Relaxed surfaces of Cs2NaIrF6 (Fm-3m)

Miller indices refer to the conventional cell with roughly a = 8.9 Å. A slab's termination, or an adsorbate's site, needn't be the most stable one. Unless it was free, the lattice is the bulk crystal's, which may come from another functional.

A (111) slab with N added as an adsorbate (8 Cs, 24 F, 4 Ir, 1 N and 4 Na atoms, net moment 1 μB), relaxed in RPBE with the first 29 atoms held:
41
Lattice="6.4899 0 0 0 11.2409 0 0 0 26.978" pbc="T T F"
Na 0 0.017 7.629
Cs 0 4.048 8.109
F 1.804 0.989 8.26
F 4.686 0.989 8.26
F 3.245 3.47 8.314
Cs 3.245 9.124 8.313
F 0 9.249 8.449
F 1.418 6.742 8.475
F 5.071 6.742 8.475
Ir 3.245 1.82 9.483
Ir 0 7.569 9.67
F 3.245 0.109 10.707
F 1.77 2.667 10.67
F 4.72 2.667 10.67
Cs 3.245 5.582 10.752
F 0 5.858 10.824
F 1.484 8.417 10.873
F 5.006 8.417 10.873
Cs 0 0.006 11.132
Na 0 3.82 12.216
Na 3.245 9.294 12.262
Cs 3.245 1.867 13.346
F 1.761 4.697 13.605
F 4.729 4.697 13.605
F 3.245 7.257 13.654
Cs 0 7.532 13.726
F 0 1.765 13.771
F 1.475 10.447 13.808
F 5.015 10.447 13.808
Ir 3.248 5.531 14.794
Ir 6.402 0.134 15.013
N 5.147 0.901 15.947
F 1.392 0.998 16.044
F 3.249 3.833 15.978
F 1.84 6.341 15.972
F 4.66 6.339 15.973
F 0.061 9.726 16.056
Cs 0.007 4.06 16.506
Na 3.193 1.711 17.263
Cs 3.215 9.053 17.297
F 3.497 0.154 18.635

A (111) slab with N added as an adsorbate (8 Cs, 24 F, 4 Ir, 1 N and 4 Na atoms, net moment 1 μB), relaxed in RPBE with the first 29 atoms held:
41
Lattice="6.4899 0 0 0 11.2409 0 0 0 26.978" pbc="T T F"
Na 0 0.017 7.629
Cs 0 4.048 8.109
F 1.804 0.989 8.26
F 4.686 0.989 8.26
F 3.245 3.47 8.314
Cs 3.245 9.124 8.313
F 0 9.249 8.449
F 1.418 6.742 8.475
F 5.071 6.742 8.475
Ir 3.245 1.82 9.483
Ir 0 7.569 9.67
F 3.245 0.109 10.707
F 1.77 2.667 10.67
F 4.72 2.667 10.67
Cs 3.245 5.582 10.752
F 0 5.858 10.824
F 1.484 8.417 10.873
F 5.006 8.417 10.873
Cs 0 0.006 11.132
Na 0 3.82 12.216
Na 3.245 9.294 12.262
Cs 3.245 1.867 13.346
F 1.761 4.697 13.605
F 4.729 4.697 13.605
F 3.245 7.257 13.654
Cs 0 7.532 13.726
F 0 1.765 13.771
F 1.475 10.447 13.808
F 5.015 10.447 13.808
Ir 3.173 5.578 14.858
Ir 6.486 0.054 14.994
N 1.86 6.33 15.833
F 3.266 3.847 15.931
F 4.665 6.34 15.941
F 1.438 0.889 16.223
F 5.035 0.889 16.216
F 6.479 9.651 16.168
Cs 6.446 3.919 16.329
Cs 3.251 9.087 16.574
Na 3.232 1.864 16.867
F 2.036 6.031 17.504

A (111) slab (8 Cs, 24 F, 4 Ir and 4 Na atoms), relaxed in RPBE with the first 29 atoms held:
40
Lattice="6.4899 0 0 0 11.2409 0 0 0 26.978" pbc="T T F"
Na 0 0.017 7.629
Cs 0 4.048 8.109
F 1.804 0.989 8.26
F 4.686 0.989 8.26
F 3.245 3.47 8.314
Cs 3.245 9.124 8.313
F 0 9.249 8.449
F 1.418 6.742 8.475
F 5.071 6.742 8.475
Ir 3.245 1.82 9.483
Ir 0 7.569 9.67
F 3.245 0.109 10.707
F 1.77 2.667 10.67
F 4.72 2.667 10.67
Cs 3.245 5.582 10.752
F 0 5.858 10.824
F 1.484 8.417 10.873
F 5.006 8.417 10.873
Cs 0 0.006 11.132
Na 0 3.82 12.216
Na 3.245 9.294 12.262
Cs 3.245 1.867 13.346
F 1.761 4.697 13.605
F 4.729 4.697 13.605
F 3.245 7.257 13.654
Cs 0 7.532 13.726
F 0 1.765 13.771
F 1.475 10.447 13.808
F 5.015 10.447 13.808
Ir 3.245 5.543 14.808
Ir 0.001 0.054 14.995
F 3.239 3.863 16.026
F 1.832 6.365 16.012
F 4.662 6.364 16.006
F 1.444 0.884 16.216
F 5.054 0.884 16.225
Cs 0.011 3.986 16.162
F 0.006 9.645 16.163
Cs 3.243 9.068 16.356
Na 3.248 1.857 16.859

A (111) slab (12 Cs, 36 F, 6 Ir and 6 Na atoms), relaxed in r2SCAN:
60
Lattice="6.1864 0 0 0 10.7151 0 0 0 31.5335" pbc="T T F"
Na 0 0.004 8.645
Cs 0 3.758 9.401
F 1.684 0.935 9.465
F 4.503 0.935 9.465
F 3.093 3.365 9.511
Cs 3.093 8.746 9.525
F 0 8.814 9.539
F 1.392 6.371 9.579
F 4.794 6.371 9.579
Ir 3.093 1.752 10.67
Ir 0 7.181 10.752
F 1.648 2.588 11.831
F 4.538 2.588 11.831
F 3.093 0.07 11.852
Cs 3.093 5.337 11.871
F 0 5.509 11.902
F 1.457 8.013 11.928
F 4.729 8.013 11.928
Cs 0 0.003 12.06
Na 0 3.586 13.23
Na 3.093 8.918 13.278
Cs 3.093 1.798 14.472
Cs 0 7.131 14.512
F 0 1.658 14.593
F 1.668 4.53 14.578
F 4.518 4.53 14.578
F 3.093 7.015 14.599
F 1.444 9.886 14.611
F 4.742 9.886 14.611
Ir 0 0 15.767
Ir 3.093 5.358 15.767
F 1.444 0.829 16.922
F 4.742 0.829 16.922
F 3.093 3.7 16.934
F 0 9.057 16.94
Cs 0 3.585 17.022
F 1.668 6.185 16.955
F 4.518 6.185 16.955
Cs 3.093 8.917 17.061
Na 3.093 1.797 18.255
Na 0 7.13 18.304
Cs 0 10.712 19.473
F 1.457 2.702 19.605
F 4.729 2.702 19.605
F 0 5.206 19.632
Cs 3.093 5.378 19.663
F 1.648 8.127 19.702
F 4.538 8.127 19.702
F 3.093 10.645 19.681
Ir 0 3.535 20.782
Ir 3.093 8.963 20.864
F 0 1.901 21.994
Cs 3.093 1.969 22.008
F 1.392 4.344 21.954
F 4.794 4.344 21.954
F 3.093 7.35 22.023
Cs 0 6.957 22.133
F 1.684 9.78 22.068
F 4.503 9.78 22.068
Na 0 10.711 22.888

A (111) slab (6 Cs, 18 F, 3 Ir and 3 Na atoms), relaxed in r2SCAN with the first 10 atoms held:
30
Lattice="6.1864 0 0 -3.0932 5.3576 0 0 0 30.2707" pbc="T T F"
Cs 0 3.572 13.241
F 1.658 0.957 13.332
F 4.529 0.957 13.332
F 3.093 3.443 13.332
Ir 3.093 1.786 14.504
F 3.093 0.128 15.676
F 1.658 2.615 15.676
F 4.529 2.615 15.676
Cs 0 0 15.767
Na 0 3.572 17.03
Cs 0 0 7.96
F -1.38 2.775 8.356
F 1.38 2.775 8.356
F 0 5.165 8.356
Ir 0 3.572 9.508
Cs 3.093 1.786 10.538
F 0 1.904 10.679
F -1.444 4.405 10.679
F 1.444 4.405 10.679
Na 0 0 11.87
Cs 3.093 1.786 18.16
F 0 1.668 18.5
F -1.649 4.524 18.5
F 1.649 4.524 18.5
Ir 0 0 19.652
F 1.439 0.831 20.821
F 4.747 0.831 20.821
Cs 0 3.572 20.799
F 3.093 3.696 20.821
Na 3.093 1.786 21.806

A (100) slab (6 Cs, 18 F, 3 Ir and 3 Na atoms), relaxed in r2SCAN:
30
Lattice="6.1864 0 0 0 6.1864 0 0 0 29.5033" pbc="T T F"
Cs 3.093 0 8.268
F 3.093 3.093 8.329
F 1.693 1.607 10.32
F 4.494 1.607 10.32
Ir 3.093 3.093 10.327
F 1.693 4.579 10.32
F 4.494 4.579 10.32
Na 0 0 10.538
F 3.093 3.093 12.384
Cs 0 3.093 12.477
Cs 3.093 0 12.585
F 0 0 12.73
Ir 0 0 14.752
F 1.423 1.445 14.752
F 4.763 1.445 14.752
Na 3.093 3.093 14.752
F 1.423 4.741 14.752
F 4.763 4.741 14.752
F 0 0 16.773
Cs 3.093 0 16.918
Cs 0 3.093 17.026
F 3.093 3.093 17.119
Na 0 0 18.966
F 1.693 1.607 19.183
F 4.494 1.607 19.183
Ir 3.093 3.093 19.176
F 1.693 4.579 19.183
F 4.494 4.579 19.183
Cs 3.093 0 21.235
F 3.093 3.093 21.174

A (110) slab (8 Cs, 24 F, 4 Ir and 4 Na atoms), relaxed in r2SCAN:
40
Lattice="6.1864 0 0 0 8.7489 0 0 0 28.5304" pbc="T T F"
F 1.676 0 8.322
F 4.511 0 8.322
Cs 0 2.03 9.476
Cs 0 6.719 9.476
Ir 3.093 0 9.703
F 3.093 2.055 9.686
F 3.093 6.694 9.686
Na 3.093 4.374 9.886
F 1.6 0 11.129
F 4.587 0 11.129
F 1.388 4.374 11.197
F 4.798 4.374 11.197
Na 0 0 12.738
Cs 3.093 2.15 12.736
F 0 2.348 12.663
Ir 0 4.374 12.668
F 0 6.401 12.663
Cs 3.093 6.599 12.736
F 1.423 4.374 14.113
F 4.763 4.374 14.113
F 1.67 0 14.417
F 4.516 0 14.417
Cs 0 2.224 15.795
Na 3.093 4.374 15.792
Cs 0 6.525 15.795
Ir 3.093 0 15.863
F 3.093 2.026 15.868
F 3.093 6.722 15.868
F 1.705 0 17.334
F 4.481 0 17.334
F 1.493 4.374 17.402
F 4.693 4.374 17.402
Na 0 0 18.645
F 0 2.319 18.844
Ir 0 4.374 18.827
F 0 6.43 18.844
Cs 3.093 2.344 19.055
Cs 3.093 6.405 19.055
F 1.418 4.374 20.208
F 4.769 4.374 20.208

A (210) slab (12 Cs, 36 F, 6 Ir and 6 Na atoms), relaxed in r2SCAN with the first 29 atoms held:
60
Lattice="8.7489 0 0 -4.3744 9.7815 0 0 0 28.885" pbc="T T F"
F -2.344 5.869 11.962
Na 0 5.869 11.962
F 2.344 5.869 11.962
Ir 4.374 5.869 11.962
F 4.374 0.908 12.103
Cs 2.187 2.934 12.94
Cs 6.562 2.934 12.94
F 4.374 7.685 12.87
F 0 7.966 13.01
F 4.374 4.961 13.778
Na 0 0 13.918
F 2.344 0 13.918
Ir 4.374 0 13.918
F 6.404 0 13.918
F 0 4.82 14.059
F 4.374 1.816 14.826
Cs -2.187 6.847 14.896
Cs 2.187 6.847 14.896
F 0 2.097 14.967
F 0 8.874 15.734
Ir 0 3.913 15.875
F 2.03 3.913 15.875
Na 4.374 3.913 15.875
F 6.719 3.913 15.875
F 4.374 8.733 16.015
F 0 5.728 16.782
Cs 2.187 0.978 16.853
Cs 6.562 0.978 16.853
F 4.374 6.01 16.923
F 0 3.028 8.323
Cs -2.029 5.001 9.075
Cs 2.029 5.001 9.075
F 0 0.231 9.177
F 0 6.83 9.932
Ir 0 2.014 10.046
F 2.058 2.027 10.027
F 6.691 2.027 10.027
F 4.374 6.711 10.136
Na 4.374 2.047 10.263
Cs -2.232 8.768 10.862
Cs 2.232 8.768 10.862
F 0 3.854 10.965
F 4.374 4.09 10.976
F 0 1.011 11.842
F 0 3.072 17.734
Na 0 7.988 17.742
F -2.331 7.81 17.818
F 2.331 7.81 17.818
Ir 4.374 7.824 17.832
F 4.374 2.939 17.992
F 4.374 9.635 18.679
F 4.374 0.179 18.812
Cs 2.272 5.035 18.95
Cs 6.477 5.035 18.95
Na 0 1.741 19.589
F 4.374 6.91 19.6
F 2.352 2.026 19.727
Ir 4.374 1.999 19.693
F 6.397 2.026 19.727
F 4.374 3.751 20.608
